Relaxed structures: P63/mmc Ti(0001) on Fm-3m K2O(111)

9 cells of Ti(0001) on 4 of K2O(111), with [2-1-10] along [10-1]; the film is strained by +1.9% and +1.9% in the plane and −1.1% along its normal. The learned potential PET-MAD placed the film on the substrate, for up to three pairs of terminations. DFT then relaxed up to 6 Å on each side of the interface, with the rest of the substrate held and the rest of the film rigid, and the same atoms of each slab alone.

The interface (K40O20Ti45), relaxed in r2SCAN+rVV10:
105
Lattice="8.9541 0 0 -4.477 7.7545 0 0 0 43.2" pbc="T T F"
K 2.24 1.284 7.123
K 6.717 1.284 7.123
K 0.002 5.161 7.123
K 4.479 5.161 7.123
O 0 2.579 8.169
O 4.478 2.579 8.169
O -2.238 6.456 8.169
O 2.239 6.456 8.169
K -2.235 3.873 9.076
K 2.242 3.873 9.076
K -4.474 7.75 9.076
K 0.003 7.75 9.076
K -0.002 2.581 10.901
K 4.475 2.581 10.901
K -2.241 6.459 10.901
K 2.236 6.459 10.901
O -2.236 3.875 11.815
O 2.241 3.875 11.815
O -4.474 7.752 11.815
O 0.003 7.752 11.815
K 2.239 1.292 12.711
K 6.716 1.292 12.711
K 0 5.17 12.711
K 4.477 5.17 12.711
K 0 0 14.539
K 4.477 0 14.539
K -2.239 3.877 14.539
K 2.239 3.877 14.539
O 2.239 1.292 15.453
O 6.716 1.292 15.453
O 0 5.17 15.453
O 4.477 5.17 15.453
K 0 2.585 16.367
K 4.477 2.585 16.367
K -2.239 6.462 16.367
K 2.239 6.462 16.367
K 2.239 1.292 18.195
K 6.716 1.292 18.195
K 0 5.17 18.195
K 4.477 5.17 18.195
O 0.002 2.585 19.053
O 4.477 2.586 19.053
O -2.238 6.464 19.054
O 2.24 6.463 19.055
K 0 0.001 19.969
K 4.481 0 19.969
K -2.237 3.88 19.967
K 2.24 3.881 19.97
K 0.003 2.585 21.831
K 4.478 2.586 21.83
K -2.239 6.468 21.831
K 2.241 6.464 21.839
O 0 0.004 22.581
O 4.478 0.003 22.578
O -2.238 3.881 22.573
O 2.239 3.88 22.58
K 2.242 1.298 23.743
K 6.715 1.299 23.737
K -0.005 5.172 23.733
K 4.48 5.173 23.738
Ti 0.759 0.43 27.289
Ti 3.742 0.43 27.289
Ti 6.727 0.416 27.338
Ti -0.738 3.017 27.297
Ti 2.25 3.012 27.29
Ti 5.226 3.017 27.297
Ti -2.235 5.605 27.298
Ti 0.77 5.607 27.336
Ti 3.726 5.609 27.343
Ti -0.717 1.289 29.441
Ti 2.258 1.285 29.433
Ti 5.234 1.289 29.442
Ti -2.222 3.871 29.431
Ti 0.768 3.862 29.441
Ti 3.745 3.861 29.445
Ti -3.706 6.465 29.445
Ti -0.734 6.46 29.442
Ti 2.253 6.458 29.468
Ti 0.772 0.419 31.755
Ti 3.756 0.419 31.755
Ti 6.741 0.419 31.755
Ti -0.721 3.004 31.755
Ti 2.264 3.004 31.755
Ti 5.249 3.004 31.755
Ti -2.213 5.589 31.755
Ti 0.772 5.589 31.755
Ti 3.756 5.589 31.755
Ti -0.72 1.28 34.088
Ti 2.265 1.28 34.088
Ti 5.249 1.28 34.088
Ti -2.212 3.865 34.088
Ti 0.772 3.865 34.088
Ti 3.757 3.865 34.088
Ti -3.705 6.45 34.088
Ti -0.72 6.45 34.088
Ti 2.265 6.45 34.088
Ti 0.762 0.421 36.233
Ti 3.746 0.421 36.233
Ti 6.731 0.421 36.233
Ti -0.731 3.006 36.233
Ti 2.254 3.006 36.233
Ti 5.239 3.006 36.233
Ti -2.223 5.591 36.233
Ti 0.762 5.591 36.233
Ti 3.746 5.591 36.233

The strained slab of P63/mmc Ti(0001) alone (Ti45), relaxed in r2SCAN+rVV10:
45
Lattice="8.9541 0 0 -4.477 7.7545 0 0 0 22.4" pbc="T T F"
Ti 0.75 0.434 6.75
Ti 5.227 3.019 6.749
Ti 0.75 5.604 6.75
Ti 3.739 5.603 6.75
Ti 3.739 0.433 6.751
Ti 6.722 0.436 6.757
Ti -0.738 3.017 6.751
Ti 2.245 3.021 6.758
Ti -2.232 5.606 6.758
Ti -0.723 1.29 8.882
Ti 2.258 1.285 8.877
Ti 5.24 1.292 8.88
Ti -2.22 3.87 8.877
Ti 0.762 3.876 8.881
Ti 3.754 3.876 8.881
Ti -3.715 6.461 8.88
Ti -0.723 6.46 8.882
Ti 2.258 6.455 8.877
Ti 0.774 0.421 11.202
Ti 3.758 0.421 11.202
Ti 6.743 0.421 11.202
Ti -0.719 3.006 11.202
Ti 2.266 3.006 11.202
Ti 5.251 3.006 11.202
Ti -2.211 5.591 11.202
Ti 0.774 5.591 11.202
Ti 3.758 5.591 11.202
Ti -0.718 1.282 13.536
Ti 2.267 1.282 13.536
Ti 5.251 1.282 13.536
Ti -2.21 3.866 13.536
Ti 0.774 3.866 13.536
Ti 3.759 3.866 13.536
Ti -3.703 6.451 13.536
Ti -0.718 6.451 13.536
Ti 2.267 6.451 13.536
Ti 0.764 0.423 15.68
Ti 3.748 0.423 15.68
Ti 6.733 0.423 15.68
Ti -0.729 3.008 15.68
Ti 2.256 3.008 15.68
Ti 5.241 3.008 15.68
Ti -2.221 5.593 15.68
Ti 0.764 5.593 15.68
Ti 3.748 5.593 15.68
